Relaxed structures: I4/mmm Pr2O2Te(103) on F-43m InP(110)

2 cells of Pr2O2Te(103) on 3 of InP(110), with [010] along [1-10]; the film is strained by +2.1% and −1.0% in the plane and +0.1% along its normal. The learned potential PET-MAD placed the film on the substrate, for up to three pairs of terminations. DFT then relaxed up to 6 Å on each side of the interface, with the rest of the substrate held and the rest of the film rigid, and the same atoms of each slab alone.

The interface (33 In, 28 O, 33 P, 28 Pr and 14 Te atoms), relaxed in r2SCAN+rVV10:
136
Lattice="4.162 0 0 0 17.658 0 0 0 56" pbc="T T F"
P 2.079 4.235 6.747
P 2.079 10.121 6.747
P 2.079 16.007 6.747
In 4.16 5.468 7.408
In 4.16 11.354 7.408
In 4.16 17.24 7.408
In 2.084 2.93 8.967
In 2.084 8.816 8.967
In 2.084 14.702 8.967
P 0.002 1.466 9.067
P 0.002 7.352 9.067
P 0.002 13.238 9.067
P 2.082 4.383 11.101
P 2.082 10.269 11.101
P 2.082 16.155 11.101
In 0.002 5.865 11.161
In 0.002 11.752 11.161
In 0.002 17.637 11.161
P 0 1.472 13.207
In 2.081 2.943 13.207
P 0 7.357 13.207
In 2.081 8.829 13.207
P 0 13.243 13.207
In 2.081 14.715 13.207
In 0 0 15.288
P 2.081 4.415 15.288
In 0 5.886 15.288
P 2.081 10.3 15.288
In 0 11.772 15.288
P 2.081 16.186 15.288
P 0 1.472 17.369
In 2.081 2.943 17.369
P 0 7.357 17.369
In 2.081 8.829 17.369
P 0 13.243 17.369
In 2.081 14.715 17.369
In 0 0 19.45
P 2.081 4.415 19.45
In 0 5.886 19.45
P 2.081 10.3 19.45
In 0 11.772 19.45
P 2.081 16.186 19.45
P 0 1.472 21.531
In 2.081 2.943 21.531
P 0 7.357 21.531
In 2.081 8.829 21.531
P 0 13.243 21.531
In 2.081 14.715 21.531
In 4.12 5.838 23.546
In 0.009 0.023 23.648
P 2.083 10.341 23.563
In 0.004 11.795 23.627
P 2.08 16.205 23.63
P 2.053 4.348 23.665
P 4.007 7.472 25.501
In 1.892 8.93 25.662
P 4.117 13.237 25.719
In 2.069 14.692 25.693
P 0.125 1.438 25.842
In 2.206 2.93 25.829
In 0.18 5.639 27.115
In 3.666 11.646 27.698
In 0.297 17.327 27.692
P 1.583 10.216 27.774
P 2.261 4.471 27.918
P 2.356 15.875 27.92
O 0.487 17.649 29.864
O 2.931 8.305 29.979
Pr 0.851 9.191 30.532
Te 3.137 12.377 30.504
Pr 0.609 15.25 30.574
Pr 2.823 6.123 30.665
Pr 2.594 0.716 30.779
Te 0.551 3.364 30.897
O 0.764 6.998 31.368
O 2.686 16.108 31.382
O 0.659 14.638 32.848
O 2.787 5.813 32.979
Pr 2.754 3.558 33.616
Te 2.709 9.549 33.559
Pr 0.661 12.36 33.572
Te 0.662 0.628 33.652
Pr 0.707 6.658 33.691
Pr 2.729 15.479 33.663
O 2.745 13.223 34.342
O 0.677 4.425 34.417
O 2.748 3.02 35.891
O 0.668 11.849 35.891
Pr 2.748 0.738 36.578
Te 2.749 6.737 36.616
Pr 0.667 9.567 36.578
Te 0.668 15.566 36.616
Pr 0.668 3.91 36.659
Pr 2.749 12.739 36.659
O 0.666 1.623 37.349
O 2.747 10.452 37.349
O 2.748 0.248 38.86
O 0.668 9.077 38.86
Pr 0.667 6.795 39.547
Pr 2.748 15.624 39.547
Pr 0.668 1.138 39.628
Te 2.749 3.965 39.585
Pr 2.749 9.967 39.628
Te 0.668 12.794 39.585
O 2.747 7.68 40.318
O 0.666 16.509 40.318
O 0.668 6.306 41.829
O 2.748 15.135 41.829
Pr 0.667 4.024 42.516
Pr 2.748 12.853 42.516
Te 2.749 1.193 42.554
Pr 2.749 7.195 42.597
Te 0.668 10.022 42.554
Pr 0.668 16.024 42.597
O 2.747 4.908 43.287
O 0.666 13.737 43.287
O 0.667 3.554 44.81
O 2.748 12.383 44.81
Pr 0.664 1.308 45.458
Pr 2.745 10.138 45.458
Pr 2.746 4.452 45.628
Te 0.667 7.279 45.586
Pr 0.665 13.281 45.628
Te 2.748 16.108 45.586
O 2.746 2.151 46.266
O 0.665 10.98 46.266
O 0.665 0.843 47.802
O 2.746 9.672 47.802
Pr 2.744 1.739 48.533
Te 0.659 4.502 48.54
Pr 2.738 7.461 48.535
Pr 0.663 10.568 48.533
Te 2.74 13.331 48.54
Pr 0.657 16.291 48.535
O 0.666 8.317 49.218
O 2.747 17.146 49.218

The strained slab of I4/mmm Pr2O2Te(103) alone (28 O, 28 Pr and 14 Te atoms), relaxed in r2SCAN+rVV10:
70
Lattice="4.162 0 0 0 17.658 0 0 0 33.6" pbc="T T F"
O 2.736 8.565 7.178
O 0.654 17.394 7.178
Pr 2.735 0.585 7.892
Te 0.655 3.559 7.895
Pr 2.736 6.331 7.92
Pr 0.655 9.414 7.892
Te 2.735 12.388 7.895
Pr 0.655 15.16 7.92
O 0.655 7.208 8.625
O 2.736 16.037 8.625
O 2.736 5.905 10.173
O 0.655 14.734 10.173
Te 0.657 0.748 10.815
Pr 2.737 3.611 10.784
Te 2.738 9.577 10.815
Pr 0.655 12.44 10.784
Pr 0.655 6.728 10.948
Pr 2.736 15.557 10.948
O 0.656 4.481 11.597
O 2.736 13.31 11.597
O 2.737 3.101 13.102
O 0.656 11.93 13.102
Pr 2.736 0.819 13.789
Te 2.737 6.817 13.828
Pr 0.655 9.648 13.789
Te 0.656 15.646 13.828
Pr 0.656 3.991 13.87
Pr 2.737 12.82 13.87
O 0.655 1.704 14.561
O 2.736 10.533 14.561
O 2.737 0.329 16.071
O 0.656 9.158 16.071
Pr 0.656 1.219 16.839
Te 2.737 4.046 16.796
Pr 0.655 6.876 16.758
Pr 2.737 10.048 16.839
Te 0.656 12.875 16.796
Pr 2.736 15.705 16.758
O 2.736 7.761 17.53
O 0.655 16.59 17.53
O 0.656 6.387 19.04
O 2.737 15.216 19.04
Pr 0.655 4.104 19.727
Pr 2.736 12.934 19.727
Te 2.737 1.274 19.765
Pr 2.737 7.276 19.808
Te 0.656 10.103 19.765
Pr 0.656 16.105 19.808
O 2.736 4.989 20.498
O 0.655 13.818 20.498
O 0.655 3.635 22.022
O 2.736 12.464 22.022
Pr 0.653 1.39 22.669
Pr 2.734 10.219 22.669
Pr 2.735 4.533 22.839
Te 0.656 7.36 22.797
Pr 0.653 13.362 22.839
Te 2.737 16.189 22.797
O 2.735 2.232 23.477
O 0.654 11.061 23.477
O 0.653 0.924 25.014
O 2.734 9.753 25.014
Pr 2.733 1.82 25.744
Pr 2.726 7.542 25.746
Pr 0.652 10.649 25.744
Pr 0.645 16.372 25.746
Te 0.648 4.583 25.751
Te 2.729 13.412 25.751
O 0.654 8.398 26.429
O 2.735 17.227 26.429
